Relaxed crystal structures

K3TbF6 (P21/c), relaxed in r2SCAN:
{"group": "P2_1/c", "cell": {"a": 6.306, "b": 6.585, "c": 10.83, "beta": 124.12}, "sites": [["K", "2a", 0, 0, 0], ["K", "4e", 0.2218, 0.056, 0.7424], ["Tb", "2d", 0.5, 0, 0.5], ["F", "4e", 0.1684, 0.1791, 0.4487], ["F", "4e", 0.2495, 0.7317, 0.4218], ["F", "4e", 0.3973, 0.065, 0.2744]]}

KTb2CuSe4 (Cmcm), relaxed in r2SCAN:
{"group": "Cmcm", "cell": {"a": 4.11, "b": 14.008, "c": 14.313}, "sites": [["K", "4c", 0, 0.1114, 0.25], ["Tb", "8f", 0, 0.3654, 0.0644], ["Cu", "4c", 0, 0.8397, 0.25], ["Se", "4a", 0, 0, 0], ["Se", "4c", 0, 0.4352, 0.25], ["Se", "8f", 0, 0.2654, 0.6128]]}

KTbTe4 (P4/nbm), relaxed in PBEsol:
{"group": "P4/nbm", "origin": 2, "cell": {"a": 6.742, "c": 8.717}, "sites": [["K", "2a", 0.25, 0.25, 0], ["Tb", "2b", 0.25, 0.25, 0.5], ["Te", "8m", 0.1026, 0.8974, 0.2907]]}

KTb2CuTe4 (Cmcm), relaxed in r2SCAN:
{"group": "Cmcm", "cell": {"a": 4.378, "b": 14.99, "c": 15.387}, "sites": [["K", "4c", 0, 0.1134, 0.25], ["Tb", "8f", 0, 0.3649, 0.0654], ["Cu", "4c", 0, 0.8412, 0.25], ["Te", "4a", 0, 0, 0], ["Te", "4c", 0, 0.4375, 0.25], ["Te", "8f", 0, 0.2677, 0.6145]]}

K2TbCl5 (Pnma), relaxed in r2SCAN:
{"group": "Pnma", "cell": {"a": 12.658, "b": 8.571, "c": 7.941}, "sites": [["K", "8d", 0.1714, 0.0053, 0.0564], ["Tb", "4c", 0.0051, 0.25, 0.5753], ["Cl", "4c", 0.0097, 0.25, 0.9176], ["Cl", "4c", 0.1785, 0.25, 0.3808], ["Cl", "4c", 0.2988, 0.25, 0.8423], ["Cl", "8d", 0.0733, 0.5437, 0.6648]]}

K3TbCl6 (P21/c), relaxed in r2SCAN:
{"group": "P2_1/c", "cell": {"a": 7.373, "b": 7.934, "c": 12.787, "beta": 123.67}, "sites": [["K", "2a", 0, 0, 0], ["K", "4e", 0.2135, 0.0783, 0.7436], ["Tb", "2d", 0.5, 0, 0.5], ["Cl", "4e", 0.152, 0.1762, 0.4439], ["Cl", "4e", 0.2588, 0.7204, 0.4242], ["Cl", "4e", 0.4004, 0.0567, 0.2693]]}
